Relaxed structures: amorphous Hf82La10Al8 oxynitride with 32% N

A learned potential made each cell by melting and quenching, and DFT then relaxed it at 0 K.

A cell of the glass, with its volume free (Al3Hf32La4N21O43), relaxed in r2SCAN+rVV10:
103
Lattice="11.0519 0 0 0 11.0519 0 0 0 11.0519" pbc="T T T"
O 6.154 7.013 0.116
O 0.761 7.11 0.177
O 3.732 2.37 0.264
O 3.25 8.323 0.401
Hf 1.874 1.412 0.526
N 5.219 4.647 0.524
Hf 6.835 0.146 0.644
Hf 0.787 4.957 0.615
Hf 9.537 2.432 0.69
O 10.05 9.273 0.819
N 10.836 0.814 0.906
Hf 4.36 6.617 0.966
O 9.846 6.078 1.118
La 8.077 7.825 1.182
Al 3.996 9.859 1.176
Hf 6.533 3.191 1.271
N 2.723 5.25 1.301
Hf 1.025 9.036 1.287
O 2.421 10.597 1.419
N 7.976 1.65 1.763
O 10.602 3.712 1.766
N 7.743 9.999 1.998
Hf 3.702 3.42 2.103
N 2.098 2.199 2.459
Hf 9.658 10.795 2.54
O 7.709 4.291 2.707
O 1.574 7.754 2.798
N 4.926 10.047 2.782
N 5.434 2.616 2.878
Hf 9.552 5.227 2.971
N 4.42 6.891 2.965
O 0.321 9.853 3.107
O 8.664 6.944 3.33
Hf 2.419 5.973 3.355
Hf 0.444 2.805 3.579
N 9.908 1.478 3.684
N 0.587 5.028 3.675
Hf 6.829 10.243 3.819
Hf 7.97 2.393 3.934
O 3.549 4.432 3.89
La 3.59 0.748 4.22
Hf 4.487 8.534 4.247
La 5.754 5.153 4.295
O 8.965 9.708 4.268
O 6.575 8.319 4.427
Hf 1.077 8.687 4.655
N 9.583 3.927 4.785
N 2.828 9.56 4.903
N 7.398 0.782 5.017
Hf 8.447 7.871 5.122
O 1.344 2.034 5.182
O 2.054 6.717 5.361
O 5.279 10.308 5.532
O 6.911 3.482 5.611
Hf 0.332 5.375 5.758
N 10.465 7.284 5.784
O 4.241 2.494 5.867
O 7.629 6.159 5.917
La 10.124 0.716 6.006
O 0.356 9.845 6.197
O 4.429 7.892 6.295
O 4.725 5.168 6.429
Hf 8.467 4.499 6.474
Hf 2.49 2.509 6.801
O 1.933 4.53 6.835
Al 3.859 9.644 6.797
O 8.387 9.1 6.884
Hf 6.739 10.967 6.918
O 2.992 0.356 6.993
Hf 3.329 6.382 7.082
Hf 5.507 3.389 7.261
O 10.336 4.467 7.327
Hf 10.272 8.615 7.407
O 8.464 0.948 7.503
O 0.85 1.735 7.819
N 2.46 8.81 7.939
N 6.053 1.532 7.965
O 5.089 10.218 8.114
O 7.591 3.87 8.22
Hf 1.588 10.669 8.313
O 10.563 10.437 8.382
O 3.736 2.784 8.505
Hf 0.082 3.318 8.931
O 5.362 4.674 8.949
O 10.964 7.513 8.909
Hf 7.794 1.923 9.136
N 2.967 6.038 9.205
Hf 4.627 0.799 9.334
Hf 1.996 7.8 9.642
O 2.638 0.564 9.746
N 9.829 2.018 9.724
O 8.433 6.714 9.95
O 10.686 5.006 9.963
Hf 3.624 4.156 10.066
Hf 6.88 5.34 10.08
N 8.055 10.95 10.17
Al 10.166 6.629 10.27
O 1.018 9.688 10.282
Hf 10.074 10.771 10.316
N 1.462 3.327 10.499
O 6.191 1.879 10.587
O 8.001 3.842 10.9
O 4.992 10.6 10.985

A cell of the glass, with its volume free (Al3Hf30La4N19O42), relaxed in r2SCAN+rVV10:
98
Lattice="10.7791 0 0 0 10.7791 0 0 0 10.7791" pbc="T T T"
O 6.668 9.255 0.078
O 5.36 6.703 0.233
Hf 1.615 8.301 0.418
Hf 9.431 2.528 0.483
N 5.422 1.052 0.697
O 7.539 3.798 0.677
O 4.943 4.256 0.799
O 3.617 9.033 0.959
N 8.298 6.483 1.063
Hf 10.385 5.806 1.239
N 1.673 6.415 1.301
Hf 7.144 0.083 1.407
O 0.202 1.355 1.365
O 2.891 1.448 1.438
O 8.819 9.441 1.561
Hf 6.353 5.691 1.74
Hf 4.558 2.687 1.828
O 0.928 9.283 2.03
O 10.021 3.788 2.073
Hf 4.252 10.499 2.236
O 8.616 1.372 2.263
O 6.533 7.673 2.528
Hf 10.265 10.577 2.606
Hf 8.553 7.828 2.894
O 6.119 2.76 3.093
O 3.314 3.779 3.091
N 6.113 10.639 3.121
N 10.162 6.568 3.16
La 1.233 2.804 3.307
O 4.945 5.929 3.314
Hf 8.21 3.111 3.35
O 7.68 4.999 3.368
La 1.625 7.347 3.669
O 3.76 0.974 3.772
O 4.001 8.911 3.76
O 0.286 0.93 4.076
Hf 5.652 7.643 4.319
N 9.368 9.605 4.265
Hf 5.821 1.364 4.649
O 9.718 3.655 4.723
Hf 4.059 4.753 4.745
O 1.434 9.298 4.749
N 7.793 7.291 4.818
Hf 9.167 5.668 4.885
O 7.677 2.121 5.15
Hf 3.154 10.234 5.197
Al 8.125 9.006 5.435
O 2.764 6.228 5.519
O 2.37 3.567 5.598
O 6.371 9.263 5.646
N 5.026 3.223 5.656
Hf 0.041 10.436 5.712
O 0.051 6.223 5.992
N 5.421 6.252 6.012
N 4.674 0.64 6.253
N 1.893 0.728 6.409
N 8.035 4.991 6.554
Hf 9.03 2.989 6.652
Hf 1.467 4.999 6.798
N 3.532 8.931 6.763
Hf 3.537 2.22 6.85
N 9.78 0.998 6.96
O 8.581 8.528 7.032
Hf 6.158 4.053 7.212
Hf 7.232 6.895 7.188
Hf 3.989 6.985 7.27
N 0.209 3.444 7.405
O 0.68 9.407 7.434
Hf 5.545 9.955 7.407
Al 0.646 1.673 7.7
O 3.313 5.106 7.803
La 10.463 7.528 8.198
O 5.644 7.97 8.243
Hf 2.438 10.105 8.198
N 6.936 0.306 8.309
O 4.874 2.718 8.38
N 7.673 3.095 8.451
O 2.327 1.475 8.647
O 6.082 5.405 8.64
O 0.976 5.536 8.745
Hf 8.942 0.44 8.781
N 8.313 6.778 9.004
O 4.338 10.207 9.09
Al 0.37 3.875 9.247
O 3.009 7.69 9.43
Hf 6.226 1.71 9.529
O 9.422 9.492 9.469
N 10.534 1.849 9.552
Hf 7.804 4.911 9.733
O 1.581 10.14 10.087
O 9.811 4.431 10.282
La 3.204 5.307 10.315
Hf 4.877 8.484 10.252
O 1.69 3.472 10.455
Hf 8.396 8.121 10.549
O 8.054 1.182 10.558
Hf 1.606 1.364 10.625
O 10.511 7.547 10.707

A cell of the glass, with its volume free (Al3Hf32La3N20O43), relaxed in r2SCAN+rVV10:
101
Lattice="11.0731 0 0 0 11.0731 0 0 0 11.0731" pbc="T T T"
N 5.172 2.791 0.021
Hf 6.017 0.616 0.128
O 1.17 1.478 0.326
O 1.004 7.007 0.276
N 4.111 5.985 0.483
N 3.87 0.491 0.682
O 0.818 9.845 0.7
La 8.5 3.115 0.818
Hf 10.442 8.278 0.815
O 6.978 4.879 1.048
Hf 5.149 8.17 1.024
Hf 2.085 5.366 1.072
O 9.09 6.91 1.146
Hf 5.054 4.38 1.394
Hf 10.544 0.177 1.456
N 6.002 10.008 1.596
O 7.267 1.216 1.685
N 2.993 3.478 1.669
N 3.385 8.927 1.812
O 10.167 2.09 1.981
N 0.459 4.617 2.18
Hf 1.089 2.656 2.322
N 9.337 9.8 2.315
Hf 7.853 6.176 2.449
O 5.908 6.948 2.469
O 0.336 8.138 2.616
Hf 4.202 10.769 2.667
O 0.844 0.597 2.987
Hf 7.403 10.72 3.042
N 2.671 6.127 3.14
O 8.504 4.469 3.182
Hf 2.189 8.145 3.279
O 5.262 4.427 3.468
O 3.304 1.307 3.626
Hf 0.942 5.238 3.991
O 8.498 7.329 4.028
Hf 4.703 6.308 4.138
Hf 9.976 8.703 4.055
O 2.948 9.903 4.124
O 1.428 3.208 4.291
N 5.653 10.642 4.26
Hf 1.756 0.364 4.712
O 7.849 1.241 4.714
O 0.223 7.022 4.796
La 3.812 3.147 5.037
O 3.191 7.665 5.13
N 5.829 7.709 5.126
N 8.442 9.758 5.104
La 8.482 3.498 5.178
N 0.248 10.025 5.406
O 10.431 1.893 5.508
Hf 4.569 9.275 5.465
O 10.602 4.463 5.555
O 4.426 5.359 5.877
Hf 9.602 0.159 6.02
Hf 7.58 8.103 6.029
Hf 6.47 0.599 6.105
Al 0.677 3.011 6.055
O 4.559 1.258 6.235
O 1.981 1.677 6.288
N 1.872 4.799 6.488
Hf 10.749 6.204 6.607
O 8.885 6.672 6.566
O 2.921 10.19 6.63
Hf 3.047 6.541 6.837
O 5.815 9.902 6.894
O 6.484 2.462 7.24
Hf 1.108 9.699 7.326
N 1.124 7.692 7.432
N 8.153 0.373 7.536
O 8.818 3.443 7.664
Hf 3.384 0.788 7.862
O 4.527 7.679 7.865
O 10.532 10.778 7.933
O 0.42 2.794 7.987
O 7.625 8.648 8.083
Al 7.945 2.03 8.219
Hf 1.955 4.127 8.5
N 10.939 5.42 8.612
Al 10.139 3.818 8.68
N 3.448 2.696 8.78
O 5.637 4.967 8.898
O 2.691 6.059 8.903
Hf 5.738 9.262 8.874
Hf 5.495 3.066 9.041
O 4.917 0.187 9.062
Hf 8.846 10.026 9.086
N 1.88 10.933 9.093
Hf 0.693 7.027 9.354
Hf 0.135 1.129 9.617
Hf 4.657 6.473 9.627
O 7.216 2.063 9.817
O 10.272 8.391 9.775
O 10.024 2.836 10.084
O 7.076 10.295 10.074
O 3.976 8.815 10.227
O 6.116 7.698 10.296
O 1.781 4.096 10.499
N 9.776 0.112 10.568
Hf 3.123 2.378 11.043
Hf 2.643 10.126 10.96

A cell of the glass, with its volume free (Al3Hf29La4N19O40), relaxed in r2SCAN+rVV10:
95
Lattice="10.7391 0 0 0 10.7391 0 0 0 10.7391" pbc="T T T"
Hf 3.374 0.09 0.32
N 2.431 2.068 0.259
Hf 5.14 5.058 0.29
O 1.517 10.118 0.426
Hf 8.561 0.845 0.472
Hf 0.48 3.222 0.543
N 9.275 9.631 0.793
O 0.903 6.989 0.947
O 5.75 10.303 0.989
O 6.284 6.385 1.246
O 2.083 4.455 1.269
Hf 4.99 7.981 1.347
N 3.591 6.542 1.363
Hf 9.831 7.711 1.453
Hf 6.03 1.709 1.819
N 5.147 3.568 1.779
O 9.929 4.212 1.762
O 3.993 0.996 2.102
Hf 3.09 2.923 2.099
N 8.044 1.944 2.228
O 3.304 9.232 2.158
La 7.671 4.735 2.61
Hf 2.083 7.327 2.646
La 0.579 10.711 2.576
O 8.85 6.691 2.789
N 1.159 2.372 2.994
O 0.325 8.423 2.996
O 5.579 8.415 3.239
Hf 4.692 10.224 3.457
Hf 0.195 4.033 3.611
N 1.201 5.819 3.737
O 9.413 0.06 3.872
N 6.225 0.754 4.101
Hf 8.166 1.682 4.241
O 3.542 2.452 4.152
O 9.162 3.595 4.601
O 2.806 7.72 4.602
O 1.719 10.705 4.735
O 6.766 3.22 4.818
O 7.516 5.787 4.906
La 9.755 6.938 4.938
Hf 1.899 1.996 5.228
La 5.713 7.233 5.327
O 7.704 8.836 5.445
Al 2.592 9.291 5.38
Al 9.17 9.928 5.374
N 4.304 10.044 5.412
Hf 4.951 2.646 5.538
N 1.095 3.846 5.541
O 4.32 4.708 5.527
Hf 2.304 5.684 5.51
O 10.541 8.947 5.813
Hf 6.427 10.366 6.084
N 8.412 0.612 6.232
Hf 7.606 4.366 6.34
N 0.752 6.384 6.657
N 3.229 1.999 6.814
O 3.855 6.797 6.843
O 5.701 1.229 7.064
O 5.874 3.629 7.199
O 2.395 9.208 7.166
O 6.571 6.007 7.35
Hf 3.783 0.159 7.521
Hf 0.386 4.437 7.488
O 9.124 5.036 7.542
O 0.323 2.28 7.638
O 2.565 4.482 7.618
Hf 0.48 8.238 7.626
Hf 4.5 5.03 7.742
N 5.292 9.299 7.71
Hf 9.352 1.161 7.971
O 8.045 2.703 8.038
O 9.273 7.644 8.008
Hf 3.662 7.914 8.505
N 10.462 10.034 8.583
Hf 6.222 2.351 8.845
Hf 2.512 2.701 8.91
Hf 7.922 6.225 8.945
O 2.304 0.524 8.971
O 1.746 7.534 9.135
N 7.825 0.082 9.252
O 4.422 3.461 9.299
O 4.748 0.756 9.383
N 4.08 6.145 9.5
N 1.012 4.261 9.58
O 6.996 8.04 9.56
Hf 8.939 9.006 9.552
Hf 6.046 9.823 9.581
Al 0.727 0.185 9.82
O 6.783 4.743 9.812
O 4.181 8.936 10.269
N 10.283 1.541 10.438
Hf 2.115 5.955 10.492
O 9.139 6.948 10.451
O 6.792 1.984 10.727

A cell of the glass, with its volume free (Al3Hf32La4N21O43), relaxed in r2SCAN+rVV10:
103
Lattice="11.0936 0 0 0 11.0936 0 0 0 11.0936" pbc="T T T"
Hf 7.126 5.236 0.038
O 2.891 5.904 0.297
Hf 5.904 10.461 0.414
Hf 9.697 7.499 0.54
N 3.889 3.242 0.647
O 7.965 10.88 0.592
Hf 1.913 1.248 0.882
Hf 9.937 3.912 0.902
N 5.495 6.033 1.045
O 10.518 9.48 0.964
N 3.816 0.199 1.172
Hf 1.833 7.521 1.318
O 9.195 1.912 1.42
N 0.75 2.961 1.398
O 7.815 3.948 1.459
O 3.958 8.111 1.614
Hf 4.956 1.907 1.828
Hf 4.008 4.975 1.982
O 8.309 7.126 2.034
Al 8.246 0.512 2.186
O 5.862 9.752 2.242
O 10.919 7.494 2.458
O 2.192 5.981 2.661
Hf 3.829 9.944 2.75
N 1.24 0.503 2.845
N 6.81 1.36 2.846
O 5.486 3.727 2.845
O 2.005 8.944 2.85
N 10.177 4.545 2.891
Hf 0.07 9.737 2.945
Hf 10.668 1.846 3.019
La 6.108 7.467 2.961
O 9.623 11.077 3.119
N 3.009 3.382 3.507
Hf 7.486 3.401 3.476
Hf 1.103 4.43 3.524
Hf 9.461 6.326 3.479
O 4.314 0.695 3.851
O 4.528 5.877 3.878
O 7.636 5.356 4.231
O 9.052 2.419 4.347
Al 6.004 1.051 4.476
Hf 2.36 1.57 4.479
O 4.438 8.946 4.516
N 0.586 2.644 4.7
Hf 4.479 4.009 4.842
O 0.028 9.173 4.832
La 2.698 7.298 4.899
O 7.021 8.027 4.986
N 6.131 2.767 5.14
N 0.954 5.675 5.157
O 9.321 7.007 5.36
O 6.638 11.053 5.687
O 1.94 0.064 5.928
O 3.35 2.518 6.06
Hf 7.425 6.377 6.133
Hf 10.057 2.447 6.159
Hf 5.735 9.194 6.18
O 3.628 5.381 6.27
N 9.855 0.211 6.446
Hf 10.803 6.475 6.517
Hf 0.389 10.077 6.54
Al 6.535 2.963 6.915
N 10.187 4.416 6.929
O 6.292 4.727 6.932
O 1.22 8.061 6.914
O 8.149 2.294 7.104
La 1.765 4.065 7.091
Hf 8.078 0.257 7.234
N 5.886 7.379 7.182
O 4.256 9.954 7.294
O 0.573 1.92 7.54
La 3.401 0.753 7.744
O 7.263 9.572 7.727
Hf 4.747 5.817 7.927
O 8.488 6.575 7.901
O 5.546 1.911 8.006
O 0.133 6.434 8.517
O 3.326 7.01 8.838
O 0.298 9.684 8.769
N 3.779 4.171 8.918
Hf 7.239 7.953 8.893
Hf 9.905 4.875 8.97
Hf 1.434 7.886 9.096
O 8.729 0.492 9.275
N 0.752 4.109 9.382
Hf 0.264 2.099 9.475
O 6.015 6.387 9.638
Hf 5.167 2.839 9.813
N 6.946 3.657 9.879
O 2.314 1.903 9.97
N 9.612 3.02 10.051
N 8.8 8.525 10.127
Hf 9.953 10.195 10.242
O 5.719 8.911 10.265
Hf 2.484 4.128 10.438
Hf 8.024 1.873 10.658
O 2.587 8.54 10.7
Hf 4.403 7.353 10.764
O 0.316 0.549 10.878
N 9.21 5.613 10.891
O 0.5 7.22 10.899
N 5.945 1.386 11.078

A cell of the glass, with its volume free (Al3Hf30La4N19O42), relaxed in r2SCAN+rVV10:
98
Lattice="10.842 0 0 0 10.842 0 0 0 10.842" pbc="T T T"
Hf 0.15 0.936 0.082
O 6.989 8.984 0.123
N 2.105 0.418 0.262
Hf 9.168 5.672 0.273
Hf 1.322 4.199 0.81
O 7.616 4.316 0.927
N 7.483 1.02 0.969
Hf 9.009 8.968 1.125
Hf 1.191 7.513 1.198
O 0.033 2.596 1.331
Hf 5.996 10.511 1.28
O 4.445 1.314 1.428
La 6.039 7.048 1.428
O 4.746 5.157 1.481
O 8.347 6.96 1.739
O 10.737 5.672 1.781
O 10.052 10.691 1.962
Hf 2.966 0.117 2.104
O 4.45 9.26 2.057
La 5.987 3.085 2.167
O 1.848 9.237 2.384
O 7.56 9.514 2.447
N 2.243 3.727 2.546
N 2.485 6.747 2.617
O 10.433 8.277 2.578
Hf 8.213 0.645 3.079
Al 0.391 9.998 3.107
O 5.983 0.548 3.17
Hf 3.567 5.087 3.233
Hf 0.601 2.636 3.302
N 1.649 0.87 3.461
Hf 9.601 6.394 3.518
O 7.546 2.474 3.607
Hf 3.431 8.225 3.574
O 8.049 5.083 3.668
O 5.057 6.996 3.772
N 9.815 1.61 4.132
N 5.328 4.236 4.312
N 10.609 4.322 4.442
O 3.66 10.278 4.482
O 8.095 7.425 4.626
Hf 8.713 3.455 4.843
Hf 6.451 5.841 4.851
O 0.444 10.017 4.867
Hf 5.661 10.786 5.014
O 0.033 6.983 5.105
N 7.818 10.629 5.08
O 2.945 4.994 5.236
O 2.577 7.895 5.436
Hf 2.177 0.501 5.48
Hf 1.057 5.293 5.657
Hf 9.674 0.602 5.917
O 2.78 2.358 5.929
O 5.748 8.912 5.932
Hf 7.839 8.799 6.002
N 5.358 1.549 6.161
Hf 4.562 3.573 6.199
O 8.049 5.096 6.317
Hf 0.628 8.593 6.298
O 0.623 1.395 6.639
N 8.551 2.204 6.575
N 5.396 5.989 6.664
Hf 4.032 7.503 6.819
N 9.671 9.525 6.893
O 1.931 9.853 7.234
Hf 6.824 1.783 7.539
N 0.854 4.572 7.558
O 6.173 3.654 7.738
Hf 1.874 2.603 7.878
Hf 7.077 5.931 7.93
O 0.076 7.506 7.924
O 3.53 3.753 7.957
N 7.662 7.973 8.026
O 2.763 6.52 8.071
La 9.618 3.597 8.207
N 4.278 8.784 8.329
O 3.069 1.054 8.609
O 7.029 10.817 8.685
Hf 9.465 8.7 8.822
Hf 1.022 6.158 9.002
Hf 6.085 8.949 9.122
Hf 2.83 9.854 9.183
O 0.356 2.021 9.288
O 8.009 2.24 9.413
N 8.115 5.013 9.384
La 4.17 5.142 9.693
O 5.816 6.832 9.757
Al 8.017 0.604 10.102
O 10.726 4.737 10.136
Al 7.19 3.607 10.2
N 9.527 10.342 10.172
Hf 3.885 1.7 10.349
O 5.478 3.046 10.327
O 1.836 8.506 10.322
O 4.782 10.515 10.275
O 2.611 3.28 10.381
N 10.013 7.52 10.545
O 2.07 5.949 10.798
